Relaxed structures from a DFT study of these cases:
- a 2-atom Rh cluster on bare rutile TiO2(110)
- a single Rh adatom on bare rutile TiO2(110)
- a 3-atom Rh cluster on bare rutile TiO2(110)
- a 4-atom Rh cluster on bare rutile TiO2(110)
- a 5-atom Rh cluster on bare rutile TiO2(110)
- a 6-atom Rh cluster on bare rutile TiO2(110)

They can include metastable forms and reference structures, such as a clean host or a free molecule. Learned potentials proposed many of the starting structures, and made any amorphous part.

A slab (H12O78Rh5Ti36, net moment 5 μB), relaxed in r2SCAN+rVV10 with the first 54 atoms held:
131
Lattice="10.9719 0 0 3.3121 10.4601 0 0 0 28.6" pbc="T T F"
H 0.693 0.504 2
H 3.074 2.247 2
H 5.455 3.991 2
H 7.836 5.734 2
H 10.216 7.477 2
H 12.597 9.221 2
H 6.2 1.511 2.433
O 2.484 1.582 2.391
O 4.865 3.325 2.391
H 8.581 3.255 2.433
H 10.962 4.998 2.433
O 7.245 5.068 2.391
H 2.371 6.741 2.433
O 9.626 6.812 2.391
H 4.751 8.485 2.433
O 12.007 8.555 2.391
H 7.132 10.228 2.433
O 3.415 10.298 2.391
O 6.676 0.872 3.001
O 9.057 2.615 3.001
O 11.438 4.358 3.001
O 2.846 6.102 3.001
O 5.227 7.845 3.001
O 7.608 9.588 3.001
Ti 0 0 4.27
Ti 5.486 0 4.27
O 9.032 0.152 4.27
O 4.321 1.591 4.27
Ti 2.381 1.743 4.27
Ti 7.867 1.743 4.27
O 11.413 1.895 4.27
O 6.701 3.335 4.27
Ti 4.761 3.487 4.27
Ti 10.247 3.487 4.27
O 2.821 3.639 4.27
O 9.082 5.078 4.27
Ti 1.656 5.23 4.27
Ti 7.142 5.23 4.27
O 5.202 5.382 4.27
O 11.463 6.822 4.27
Ti 4.037 6.973 4.27
Ti 9.523 6.973 4.27
O 7.583 7.125 4.27
O 2.871 8.565 4.27
Ti 6.417 8.717 4.27
Ti 11.903 8.717 4.27
O 9.964 8.869 4.27
O 5.252 10.308 4.27
O 6.676 0.872 5.538
O 9.057 2.615 5.538
O 11.438 4.358 5.538
O 2.846 6.102 5.538
O 5.227 7.845 5.538
O 7.608 9.588 5.538
O 2.407 1.725 6.295
O 4.786 3.468 6.295
O 7.176 5.217 6.286
O 9.577 6.972 6.314
O 11.899 8.677 6.309
O 3.334 10.434 6.284
Ti 1.187 0.814 7.428
Ti 6.025 4.358 7.425
O 8.633 0.708 7.522
O 4.741 1.025 7.544
O 11.018 2.431 7.512
Ti 3.599 2.594 7.455
O 2.439 4.175 7.513
O 4.82 5.927 7.518
Ti 8.442 6.141 7.486
O 7.18 7.682 7.523
Ti 13.038 9.509 7.467
Ti 6.7 0.85 7.638
Ti 9.086 2.589 7.62
O 7.13 2.771 7.552
Ti 11.464 4.326 7.625
O 9.516 4.496 7.568
Ti 2.879 6.077 7.636
O 11.899 6.234 7.597
Ti 5.251 7.816 7.628
O 3.309 7.982 7.563
O 9.565 9.425 7.567
Ti 7.633 9.564 7.625
O 5.673 9.737 7.555
Ti 10.741 7.811 7.706
O 0.028 0.023 8.812
O 2.397 1.744 8.84
O 4.77 3.476 8.841
O 7.123 5.221 8.816
O 9.468 6.964 8.842
O 11.962 8.752 8.829
O 6.677 0.882 9.523
O 9.094 2.561 9.526
O 11.512 4.244 9.511
O 2.943 6.013 9.521
O 5.272 7.802 9.538
O 7.611 9.594 9.524
O 11.488 6.776 10.492
Ti 0.009 0 10.592
Ti 2.401 1.74 10.623
Ti 4.775 3.459 10.624
Ti 7.163 5.202 10.596
Ti 12.613 5.227 10.835
O 10.047 8.867 10.804
O 9.137 0.12 10.944
Ti 10.232 3.394 10.931
O 9.018 5.004 10.871
O 2.99 8.615 10.878
Ti 12.022 8.597 10.885
Ti 8.795 10.432 10.866
O 4.315 1.595 10.98
Ti 7.886 1.728 10.963
O 11.486 1.856 11
O 6.676 3.322 10.957
O 2.864 3.596 10.996
O 5.22 5.299 11.014
Ti 4.114 6.927 10.962
Ti 9.563 6.93 10.95
O 7.558 7.02 10.976
Ti 6.378 8.698 10.953
O 5.285 10.341 10.968
O 6.729 0.794 12.08
O 9.072 2.588 12.064
O 11.378 4.431 12.059
O 2.754 6.229 12.074
O 5.246 7.824 12.08
O 7.709 9.451 12.078
Rh 10.725 9.396 12.911
Rh 10.417 5.984 13.022
Rh 12.365 7.391 13.135
Rh 8.673 7.854 13.181
Rh 10.526 7.78 14.823

A slab (H12O78Rh5Ti36, net moment 3 μB), relaxed in PBEsol with the first 54 atoms held:
131
Lattice="10.9719 0 0 3.3121 10.4601 0 0 0 28.6" pbc="T T F"
H 0.693 0.504 2
H 3.074 2.247 2
H 5.455 3.991 2
H 7.836 5.734 2
H 10.216 7.477 2
H 12.597 9.221 2
H 6.2 1.511 2.433
O 2.484 1.582 2.391
O 4.865 3.325 2.391
H 8.581 3.255 2.433
H 10.962 4.998 2.433
O 7.245 5.068 2.391
H 2.371 6.741 2.433
O 9.626 6.812 2.391
H 4.751 8.485 2.433
O 12.007 8.555 2.391
H 7.132 10.228 2.433
O 3.415 10.298 2.391
O 6.676 0.872 3.001
O 9.057 2.615 3.001
O 11.438 4.358 3.001
O 2.846 6.102 3.001
O 5.227 7.845 3.001
O 7.608 9.588 3.001
Ti 0 0 4.27
Ti 5.486 0 4.27
O 9.032 0.152 4.27
O 4.321 1.591 4.27
Ti 2.381 1.743 4.27
Ti 7.867 1.743 4.27
O 11.413 1.895 4.27
O 6.701 3.335 4.27
Ti 4.761 3.487 4.27
Ti 10.247 3.487 4.27
O 2.821 3.639 4.27
O 9.082 5.078 4.27
Ti 1.656 5.23 4.27
Ti 7.142 5.23 4.27
O 5.202 5.382 4.27
O 11.463 6.822 4.27
Ti 4.037 6.973 4.27
Ti 9.523 6.973 4.27
O 7.583 7.125 4.27
O 2.871 8.565 4.27
Ti 6.417 8.717 4.27
Ti 11.903 8.717 4.27
O 9.964 8.869 4.27
O 5.252 10.308 4.27
O 6.676 0.872 5.538
O 9.057 2.615 5.538
O 11.438 4.358 5.538
O 2.846 6.102 5.538
O 5.227 7.845 5.538
O 7.608 9.588 5.538
O 2.397 1.724 6.287
O 4.829 3.503 6.307
O 7.132 5.177 6.299
O 9.558 6.97 6.277
O 11.927 8.702 6.302
O 3.333 10.448 6.3
Ti 1.264 0.851 7.441
Ti 3.677 2.643 7.444
Ti 8.313 6.014 7.428
Ti 13.141 9.526 7.445
O 8.636 0.695 7.544
O 4.746 1.009 7.541
O 11.027 2.441 7.522
O 2.42 4.199 7.522
O 7.186 7.694 7.506
Ti 10.707 7.781 7.463
O 3.296 7.998 7.541
O 9.569 9.412 7.547
Ti 9.114 2.555 7.629
O 7.147 2.754 7.589
O 9.52 4.495 7.558
O 4.797 5.935 7.593
O 11.886 6.247 7.566
Ti 5.274 7.789 7.632
Ti 7.626 9.572 7.608
O 5.676 9.745 7.55
Ti 6.707 0.824 7.664
Ti 6.014 4.28 7.696
Ti 11.461 4.334 7.656
Ti 2.874 6.063 7.65
O 0.003 0.005 8.849
O 2.362 1.737 8.829
O 4.687 3.438 8.804
O 7.204 5.338 8.782
O 9.562 6.973 8.803
O 11.938 8.728 8.839
O 6.677 0.812 9.542
O 9.174 2.544 9.543
O 5.221 7.876 9.525
O 7.62 9.554 9.529
O 11.498 4.271 9.553
O 2.823 6.119 9.554
O 6.738 3.361 10.275
Ti 10.935 0.015 10.629
Ti 2.374 1.75 10.608
Ti 9.611 7.055 10.624
Ti 11.952 8.755 10.621
O 5.196 5.366 10.732
Ti 4.817 3.397 10.848
O 9.187 5.113 10.785
Ti 7.136 5.177 10.756
Ti 7.708 1.832 10.924
Ti 10.286 3.38 10.9
Ti 4.035 6.986 10.938
O 7.674 7.16 10.862
Ti 6.362 8.778 10.912
O 10.052 8.872 10.948
O 9.071 0.133 10.984
O 4.199 1.481 10.958
O 2.809 3.556 10.991
Ti 1.718 5.202 10.986
O 11.533 6.898 10.961
O 2.889 8.609 11.014
O 5.203 10.321 10.989
Ti 8.746 10.358 10.965
O 11.433 1.837 11.083
O 6.674 0.779 12.13
O 8.929 2.727 12.101
O 11.37 4.482 12.117
O 2.987 5.98 12.104
O 5.362 7.693 12.092
O 7.613 9.5 12.078
Rh 5.737 2.467 12.725
Rh 9.622 5.492 12.665
Rh 7.304 6.564 12.806
Rh 7.571 4.061 12.941
Rh 5.189 5.028 12.872

A slab (H12O78Rh5Ti36, net moment 3 μB), relaxed in rev-vdW-DF2 with the first 54 atoms held:
131
Lattice="10.9719 0 0 3.3121 10.4601 0 0 0 28.6" pbc="T T F"
H 0.693 0.504 2
H 3.074 2.247 2
H 5.455 3.991 2
H 7.836 5.734 2
H 10.216 7.477 2
H 12.597 9.221 2
H 6.2 1.511 2.433
O 2.484 1.582 2.391
O 4.865 3.325 2.391
H 8.581 3.255 2.433
H 10.962 4.998 2.433
O 7.245 5.068 2.391
H 2.371 6.741 2.433
O 9.626 6.812 2.391
H 4.751 8.485 2.433
O 12.007 8.555 2.391
H 7.132 10.228 2.433
O 3.415 10.298 2.391
O 6.676 0.872 3.001
O 9.057 2.615 3.001
O 11.438 4.358 3.001
O 2.846 6.102 3.001
O 5.227 7.845 3.001
O 7.608 9.588 3.001
Ti 0 0 4.27
Ti 5.486 0 4.27
O 9.032 0.152 4.27
O 4.321 1.591 4.27
Ti 2.381 1.743 4.27
Ti 7.867 1.743 4.27
O 11.413 1.895 4.27
O 6.701 3.335 4.27
Ti 4.761 3.487 4.27
Ti 10.247 3.487 4.27
O 2.821 3.639 4.27
O 9.082 5.078 4.27
Ti 1.656 5.23 4.27
Ti 7.142 5.23 4.27
O 5.202 5.382 4.27
O 11.463 6.822 4.27
Ti 4.037 6.973 4.27
Ti 9.523 6.973 4.27
O 7.583 7.125 4.27
O 2.871 8.565 4.27
Ti 6.417 8.717 4.27
Ti 11.903 8.717 4.27
O 9.964 8.869 4.27
O 5.252 10.308 4.27
O 6.676 0.872 5.538
O 9.057 2.615 5.538
O 11.438 4.358 5.538
O 2.846 6.102 5.538
O 5.227 7.845 5.538
O 7.608 9.588 5.538
O 2.41 1.724 6.301
O 4.824 3.494 6.324
O 7.138 5.182 6.317
O 9.554 6.957 6.293
O 11.931 8.697 6.315
O 3.337 10.44 6.313
Ti 1.25 0.884 7.45
O 11.028 2.437 7.534
Ti 3.671 2.665 7.495
O 2.421 4.196 7.545
Ti 8.289 6.032 7.467
O 7.187 7.686 7.529
Ti 10.686 7.803 7.472
Ti 13.121 9.557 7.469
O 8.645 0.69 7.561
O 4.748 1.009 7.578
O 7.146 2.751 7.625
O 9.519 4.494 7.589
O 4.804 5.934 7.604
O 11.888 6.247 7.599
O 3.295 7.996 7.58
O 9.572 9.406 7.551
Ti 7.612 9.581 7.627
O 5.676 9.743 7.581
Ti 6.698 0.84 7.697
Ti 9.095 2.579 7.653
Ti 5.983 4.309 7.712
Ti 11.457 4.348 7.682
Ti 2.864 6.08 7.686
Ti 5.255 7.809 7.656
O 7.2 5.31 8.838
O 9.564 6.969 8.84
O 0.005 0.006 8.886
O 2.352 1.746 8.86
O 4.702 3.456 8.853
O 11.936 8.726 8.876
O 6.702 0.785 9.573
O 9.184 2.537 9.577
O 11.498 4.266 9.59
O 2.845 6.1 9.594
O 5.22 7.859 9.563
O 7.626 9.542 9.556
O 6.748 3.326 10.382
Ti 2.387 1.747 10.646
Ti 10.946 0.012 10.671
Ti 9.611 7.047 10.661
Ti 11.958 8.741 10.663
Ti 7.152 5.168 10.833
O 4.225 1.473 10.935
Ti 10.295 3.373 10.944
O 9.2 5.112 10.878
O 5.217 5.343 10.869
O 7.671 7.148 10.913
O 9.069 0.135 11.037
Ti 7.739 1.795 10.987
Ti 4.836 3.377 10.973
Ti 1.721 5.192 11.05
O 11.536 6.88 10.987
Ti 4.041 6.973 10.998
Ti 6.367 8.759 10.953
O 10.059 8.86 11.02
O 5.215 10.317 11.016
Ti 8.749 10.344 10.998
O 11.44 1.832 11.14
O 2.824 3.545 11.069
O 2.893 8.601 11.05
O 7.614 9.499 12.131
O 6.637 0.805 12.183
O 8.933 2.724 12.155
O 11.385 4.456 12.181
O 2.962 6.004 12.175
O 5.342 7.719 12.152
Rh 9.641 5.518 12.781
Rh 5.715 2.494 12.895
Rh 7.319 6.598 12.919
Rh 7.575 4.082 13.044
Rh 5.178 5.073 13.074

A slab (H12O78Rh5Ti36, net moment 3 μB), relaxed in PBEsol with the first 54 atoms held:
131
Lattice="10.9719 0 0 3.3121 10.4601 0 0 0 28.6" pbc="T T F"
H 0.693 0.504 2
H 3.074 2.247 2
H 5.455 3.991 2
H 7.836 5.734 2
H 10.216 7.477 2
H 12.597 9.221 2
H 6.2 1.511 2.433
O 2.484 1.582 2.391
O 4.865 3.325 2.391
H 8.581 3.255 2.433
H 10.962 4.998 2.433
O 7.245 5.068 2.391
H 2.371 6.741 2.433
O 9.626 6.812 2.391
H 4.751 8.485 2.433
O 12.007 8.555 2.391
H 7.132 10.228 2.433
O 3.415 10.298 2.391
O 6.676 0.872 3.001
O 9.057 2.615 3.001
O 11.438 4.358 3.001
O 2.846 6.102 3.001
O 5.227 7.845 3.001
O 7.608 9.588 3.001
Ti 0 0 4.27
Ti 5.486 0 4.27
O 9.032 0.152 4.27
O 4.321 1.591 4.27
Ti 2.381 1.743 4.27
Ti 7.867 1.743 4.27
O 11.413 1.895 4.27
O 6.701 3.335 4.27
Ti 4.761 3.487 4.27
Ti 10.247 3.487 4.27
O 2.821 3.639 4.27
O 9.082 5.078 4.27
Ti 1.656 5.23 4.27
Ti 7.142 5.23 4.27
O 5.202 5.382 4.27
O 11.463 6.822 4.27
Ti 4.037 6.973 4.27
Ti 9.523 6.973 4.27
O 7.583 7.125 4.27
O 2.871 8.565 4.27
Ti 6.417 8.717 4.27
Ti 11.903 8.717 4.27
O 9.964 8.869 4.27
O 5.252 10.308 4.27
O 6.676 0.872 5.538
O 9.057 2.615 5.538
O 11.438 4.358 5.538
O 2.846 6.102 5.538
O 5.227 7.845 5.538
O 7.608 9.588 5.538
O 2.402 1.724 6.301
O 4.779 3.46 6.28
O 7.21 5.252 6.313
O 9.499 6.931 6.302
O 11.945 8.707 6.286
O 3.333 10.443 6.307
Ti 3.632 2.619 7.44
Ti 6.046 4.407 7.441
Ti 10.658 7.782 7.407
O 8.641 0.699 7.527
Ti 1.186 0.893 7.456
O 11.023 2.436 7.518
O 7.13 2.737 7.549
O 2.433 4.182 7.527
O 4.803 5.943 7.517
O 11.912 6.246 7.542
O 9.563 9.428 7.512
Ti 13.089 9.547 7.464
O 5.678 9.743 7.544
Ti 6.72 0.835 7.624
O 4.756 1.029 7.558
Ti 9.055 2.622 7.63
Ti 11.437 4.37 7.631
O 9.515 4.497 7.604
Ti 2.878 6.054 7.607
O 7.181 7.683 7.592
Ti 5.216 7.863 7.65
O 3.281 7.993 7.561
Ti 8.301 6.127 7.747
Ti 7.613 9.607 7.651
O 2.392 1.72 8.849
O 4.745 3.467 8.811
O 7.082 5.132 8.809
O 9.648 7.017 8.792
O 11.903 8.78 8.837
O 3.339 10.456 8.855
O 9.125 2.518 9.53
O 11.507 4.278 9.516
O 2.903 6.061 9.533
O 5.187 7.881 9.528
O 7.632 9.633 9.533
O 6.717 0.81 9.557
O 7.634 7.059 10.38
O 9.091 5.018 10.53
Ti 2.409 1.673 10.634
Ti 4.768 3.495 10.591
Ti 11.902 8.746 10.62
Ti 3.375 10.423 10.642
Ti 10.282 3.432 10.836
Ti 9.643 6.791 10.762
O 11.582 6.88 10.809
O 6.621 3.288 10.904
Ti 1.761 5.2 10.933
Ti 7.168 5.188 10.916
O 5.174 5.294 10.916
Ti 4.006 6.97 10.935
Ti 6.58 8.531 10.862
Ti 5.513 0.062 10.968
O 9.12 0.145 11.035
O 4.295 1.587 11
Ti 7.879 1.689 10.977
O 11.451 1.859 11.013
O 2.832 3.558 11.003
O 2.874 8.595 10.996
O 5.25 10.317 10.992
O 10.06 8.831 11.134
O 6.693 0.884 12.088
O 8.958 2.8 12.086
O 11.355 4.504 12.063
O 2.863 6.094 12.06
O 5.36 7.686 12.08
O 7.709 9.461 12.089
Rh 8.888 7.85 12.768
Rh 6.768 6.513 12.984
Rh 8.211 4.443 13.152
Rh 10.18 5.753 13.159
Rh 8.47 6.371 14.784

A slab (H12O78Rh5Ti36, net moment 3 μB), relaxed in rev-vdW-DF2 with the first 54 atoms held:
131
Lattice="10.9719 0 0 3.3121 10.4601 0 0 0 28.6" pbc="T T F"
H 0.693 0.504 2
H 3.074 2.247 2
H 5.455 3.991 2
H 7.836 5.734 2
H 10.216 7.477 2
H 12.597 9.221 2
H 6.2 1.511 2.433
O 2.484 1.582 2.391
O 4.865 3.325 2.391
H 8.581 3.255 2.433
H 10.962 4.998 2.433
O 7.245 5.068 2.391
H 2.371 6.741 2.433
O 9.626 6.812 2.391
H 4.751 8.485 2.433
O 12.007 8.555 2.391
H 7.132 10.228 2.433
O 3.415 10.298 2.391
O 6.676 0.872 3.001
O 9.057 2.615 3.001
O 11.438 4.358 3.001
O 2.846 6.102 3.001
O 5.227 7.845 3.001
O 7.608 9.588 3.001
Ti 0 0 4.27
Ti 5.486 0 4.27
O 9.032 0.152 4.27
O 4.321 1.591 4.27
Ti 2.381 1.743 4.27
Ti 7.867 1.743 4.27
O 11.413 1.895 4.27
O 6.701 3.335 4.27
Ti 4.761 3.487 4.27
Ti 10.247 3.487 4.27
O 2.821 3.639 4.27
O 9.082 5.078 4.27
Ti 1.656 5.23 4.27
Ti 7.142 5.23 4.27
O 5.202 5.382 4.27
O 11.463 6.822 4.27
Ti 4.037 6.973 4.27
Ti 9.523 6.973 4.27
O 7.583 7.125 4.27
O 2.871 8.565 4.27
Ti 6.417 8.717 4.27
Ti 11.903 8.717 4.27
O 9.964 8.869 4.27
O 5.252 10.308 4.27
O 6.676 0.872 5.538
O 9.057 2.615 5.538
O 11.438 4.358 5.538
O 2.846 6.102 5.538
O 5.227 7.845 5.538
O 7.608 9.588 5.538
O 2.403 1.722 6.313
O 4.786 3.467 6.295
O 7.203 5.244 6.326
O 9.508 6.934 6.318
O 11.936 8.702 6.301
O 3.335 10.443 6.319
O 8.643 0.697 7.544
Ti 1.201 0.875 7.481
O 11.025 2.433 7.537
Ti 3.628 2.633 7.451
O 2.434 4.18 7.544
Ti 6.046 4.416 7.487
O 4.803 5.94 7.543
Ti 10.652 7.783 7.455
O 9.565 9.427 7.537
Ti 13.076 9.558 7.472
O 4.756 1.029 7.575
O 7.131 2.742 7.579
O 9.516 4.498 7.619
Ti 2.869 6.083 7.645
O 11.907 6.245 7.574
O 7.182 7.682 7.61
O 3.281 7.992 7.579
O 5.677 9.743 7.563
Ti 6.699 0.855 7.662
Ti 9.065 2.608 7.654
Ti 11.453 4.354 7.651
Ti 8.324 6.097 7.745
Ti 5.23 7.851 7.666
Ti 7.623 9.59 7.663
O 4.748 3.464 8.846
O 9.621 7.015 8.842
O 2.394 1.721 8.884
O 7.096 5.157 8.852
O 11.907 8.775 8.869
O 3.338 10.455 8.889
O 11.506 4.274 9.55
O 6.718 0.81 9.595
O 9.126 2.52 9.565
O 2.902 6.058 9.571
O 5.182 7.877 9.56
O 7.63 9.636 9.565
O 7.623 7.081 10.512
Ti 4.777 3.483 10.633
O 9.088 5.025 10.618
Ti 2.415 1.68 10.675
Ti 11.913 8.733 10.659
Ti 3.369 10.425 10.682
Ti 9.627 6.813 10.841
O 6.635 3.289 10.947
Ti 10.289 3.434 10.878
O 11.575 6.868 10.851
Ti 6.542 8.59 10.889
Ti 5.524 0.041 11.028
O 4.302 1.583 11.048
Ti 7.883 1.694 11.033
O 2.836 3.557 11.048
Ti 1.758 5.204 10.988
Ti 7.168 5.201 11.004
O 5.176 5.293 10.967
Ti 4.025 6.963 11
O 2.881 8.59 11.048
O 5.261 10.303 11.036
O 9.121 0.14 11.077
O 11.458 1.852 11.067
O 10.066 8.834 11.168
O 8.977 2.782 12.147
O 11.359 4.489 12.122
O 2.862 6.093 12.129
O 5.374 7.683 12.138
O 7.706 9.451 12.144
O 6.696 0.882 12.155
Rh 8.892 7.832 12.912
Rh 6.773 6.497 13.126
Rh 8.207 4.407 13.271
Rh 10.196 5.726 13.289
Rh 8.493 6.321 14.95

A slab (H12O78Rh6Ti36, net moment 6 μB), relaxed in r2SCAN+rVV10 with the first 54 atoms held:
132
Lattice="10.9719 0 0 3.3121 10.4601 0 0 0 28.6" pbc="T T F"
H 0.693 0.504 2
H 3.074 2.247 2
H 5.455 3.991 2
H 7.836 5.734 2
H 10.216 7.477 2
H 12.597 9.221 2
H 6.2 1.511 2.433
O 2.484 1.582 2.391
O 4.865 3.325 2.391
H 8.581 3.255 2.433
H 10.962 4.998 2.433
O 7.245 5.068 2.391
H 2.371 6.741 2.433
O 9.626 6.812 2.391
H 4.751 8.485 2.433
O 12.007 8.555 2.391
H 7.132 10.228 2.433
O 3.415 10.298 2.391
O 6.676 0.872 3.001
O 9.057 2.615 3.001
O 11.438 4.358 3.001
O 2.846 6.102 3.001
O 5.227 7.845 3.001
O 7.608 9.588 3.001
Ti 0 0 4.27
Ti 5.486 0 4.27
O 9.032 0.152 4.27
O 4.321 1.591 4.27
Ti 2.381 1.743 4.27
Ti 7.867 1.743 4.27
O 11.413 1.895 4.27
O 6.701 3.335 4.27
Ti 4.761 3.487 4.27
Ti 10.247 3.487 4.27
O 2.821 3.639 4.27
O 9.082 5.078 4.27
Ti 1.656 5.23 4.27
Ti 7.142 5.23 4.27
O 5.202 5.382 4.27
O 11.463 6.822 4.27
Ti 4.037 6.973 4.27
Ti 9.523 6.973 4.27
O 7.583 7.125 4.27
O 2.871 8.565 4.27
Ti 6.417 8.717 4.27
Ti 11.903 8.717 4.27
O 9.964 8.869 4.27
O 5.252 10.308 4.27
O 6.676 0.872 5.538
O 9.057 2.615 5.538
O 11.438 4.358 5.538
O 2.846 6.102 5.538
O 5.227 7.845 5.538
O 7.608 9.588 5.538
O 2.426 1.73 6.287
O 4.796 3.458 6.299
O 7.157 5.2 6.288
O 9.553 6.947 6.287
O 11.933 8.691 6.291
O 3.345 10.431 6.288
Ti 10.709 7.793 7.415
Ti 13.161 9.575 7.415
O 8.654 0.691 7.499
Ti 1.302 0.922 7.508
O 11.023 2.445 7.494
O 2.416 4.196 7.533
O 4.804 5.946 7.546
Ti 8.269 6.012 7.519
O 7.181 7.674 7.511
O 9.573 9.401 7.504
Ti 6.727 0.823 7.649
O 4.762 0.997 7.598
Ti 3.65 2.577 7.572
Ti 9.095 2.584 7.582
O 7.147 2.742 7.59
Ti 5.965 4.301 7.559
Ti 11.469 4.351 7.564
O 9.519 4.494 7.559
Ti 2.889 6.056 7.631
O 11.884 6.245 7.555
Ti 5.245 7.835 7.637
O 3.3 7.995 7.567
Ti 7.636 9.538 7.617
O 5.69 9.725 7.576
O 2.348 1.721 8.816
O 4.749 3.53 8.778
O 7.196 5.263 8.821
O 9.535 7.004 8.829
O 14.267 10.455 8.83
O 11.909 8.713 8.851
O 6.8 0.719 9.521
O 9.183 2.517 9.513
O 11.459 4.326 9.52
O 2.838 6.107 9.535
O 7.681 9.441 9.545
O 5.256 7.829 9.562
O 4.387 1.533 10.452
O 6.776 3.282 10.459
Ti 9.524 6.987 10.608
Ti 11.896 8.708 10.619
Ti 3.317 10.392 10.604
Ti 4.85 3.381 10.77
Ti 10.267 3.463 10.768
O 2.864 3.591 10.798
O 5.263 5.347 10.781
Ti 8.738 10.399 10.848
Ti 2.46 1.64 10.87
Ti 7.858 1.691 10.93
Ti 7.229 5.106 10.883
O 9.209 5.111 10.855
Ti 12.606 5.216 10.928
Ti 4.014 6.926 10.916
O 5.173 10.206 10.895
O 9.053 0.083 11.034
O 11.377 1.781 11.045
O 11.462 6.826 10.981
O 2.845 8.542 10.979
Ti 6.387 8.6 10.998
O 10.007 8.828 11.034
O 7.68 7.071 11.054
O 6.563 1.012 12.079
O 8.987 2.723 12.073
O 11.529 4.205 12.08
O 2.936 5.936 12.101
O 5.281 7.672 12.112
O 7.487 9.779 12.101
Rh 3.312 3.76 12.94
Rh 5.521 5.194 12.93
Rh 3.425 1.175 12.979
Rh 5.57 2.609 12.998
Rh 1.124 2.351 13.057
Rh 7.71 3.962 13.059

A slab (H12O78Rh6Ti36, net moment 4 μB), relaxed in r2SCAN+rVV10 with the first 54 atoms held:
132
Lattice="10.9719 0 0 3.3121 10.4601 0 0 0 28.6" pbc="T T F"
H 0.693 0.504 2
H 3.074 2.247 2
H 5.455 3.991 2
H 7.836 5.734 2
H 10.216 7.477 2
H 12.597 9.221 2
H 6.2 1.511 2.433
O 2.484 1.582 2.391
O 4.865 3.325 2.391
H 8.581 3.255 2.433
H 10.962 4.998 2.433
O 7.245 5.068 2.391
H 2.371 6.741 2.433
O 9.626 6.812 2.391
H 4.751 8.485 2.433
O 12.007 8.555 2.391
H 7.132 10.228 2.433
O 3.415 10.298 2.391
O 6.676 0.872 3.001
O 9.057 2.615 3.001
O 11.438 4.358 3.001
O 2.846 6.102 3.001
O 5.227 7.845 3.001
O 7.608 9.588 3.001
Ti 0 0 4.27
Ti 5.486 0 4.27
O 9.032 0.152 4.27
O 4.321 1.591 4.27
Ti 2.381 1.743 4.27
Ti 7.867 1.743 4.27
O 11.413 1.895 4.27
O 6.701 3.335 4.27
Ti 4.761 3.487 4.27
Ti 10.247 3.487 4.27
O 2.821 3.639 4.27
O 9.082 5.078 4.27
Ti 1.656 5.23 4.27
Ti 7.142 5.23 4.27
O 5.202 5.382 4.27
O 11.463 6.822 4.27
Ti 4.037 6.973 4.27
Ti 9.523 6.973 4.27
O 7.583 7.125 4.27
O 2.871 8.565 4.27
Ti 6.417 8.717 4.27
Ti 11.903 8.717 4.27
O 9.964 8.869 4.27
O 5.252 10.308 4.27
O 6.676 0.872 5.538
O 9.057 2.615 5.538
O 11.438 4.358 5.538
O 2.846 6.102 5.538
O 5.227 7.845 5.538
O 7.608 9.588 5.538
O 2.417 1.729 6.283
O 4.814 3.486 6.309
O 7.144 5.187 6.309
O 9.541 6.947 6.283
O 11.928 8.695 6.292
O 3.342 10.442 6.294
Ti 1.281 0.878 7.442
Ti 10.703 7.784 7.422
Ti 13.136 9.56 7.433
O 8.643 0.683 7.513
O 11.032 2.439 7.513
Ti 3.669 2.656 7.482
O 2.427 4.194 7.527
Ti 8.274 6.024 7.493
O 7.184 7.685 7.521
O 3.296 8 7.545
O 9.572 9.41 7.504
Ti 6.701 0.824 7.613
O 4.758 1.006 7.564
Ti 9.106 2.568 7.645
O 7.142 2.745 7.601
Ti 11.45 4.341 7.614
O 9.519 4.497 7.577
O 4.796 5.938 7.572
Ti 2.879 6.072 7.629
O 11.878 6.25 7.551
Ti 5.257 7.807 7.623
Ti 7.629 9.572 7.64
O 5.681 9.74 7.56
Ti 6.014 4.304 7.679
O 2.373 1.719 8.815
O 4.733 3.443 8.83
O 7.177 5.288 8.823
O 9.541 7.025 8.818
O 11.915 8.719 8.839
O 3.308 10.447 8.833
O 6.729 0.746 9.527
O 9.161 2.504 9.518
O 11.495 4.313 9.519
O 2.829 6.122 9.523
O 5.248 7.856 9.529
O 7.671 9.54 9.537
O 6.761 3.307 10.483
Ti 2.287 1.748 10.635
Ti 9.58 6.922 10.608
Ti 11.925 8.73 10.612
Ti 14.263 10.422 10.607
O 9.196 5.089 10.708
O 4.252 1.483 10.824
O 5.24 5.375 10.789
Ti 7.87 1.781 10.868
Ti 4.851 3.455 10.858
Ti 10.321 3.495 10.933
O 2.806 3.589 10.852
Ti 7.232 5.167 10.934
Ti 12.616 5.258 10.924
Ti 4.032 6.948 10.922
Ti 6.363 8.694 10.942
O 5.191 10.288 10.931
Ti 8.875 10.341 10.898
O 9.058 0.102 10.995
O 11.391 1.807 10.997
O 11.485 6.857 10.97
O 7.694 7.165 10.955
O 2.846 8.57 10.978
O 10.037 8.82 11.046
O 6.631 0.985 12.07
O 9.004 2.718 12.089
O 11.491 4.322 12.06
O 2.94 5.967 12.082
O 5.252 7.771 12.067
O 7.584 9.598 12.119
Rh 3.733 1.107 12.702
Rh 3.339 3.614 12.901
Rh 5.707 2.622 13.017
Rh 5.516 5.169 12.987
Rh 7.774 6.527 12.985
Rh 7.781 4.04 13.096
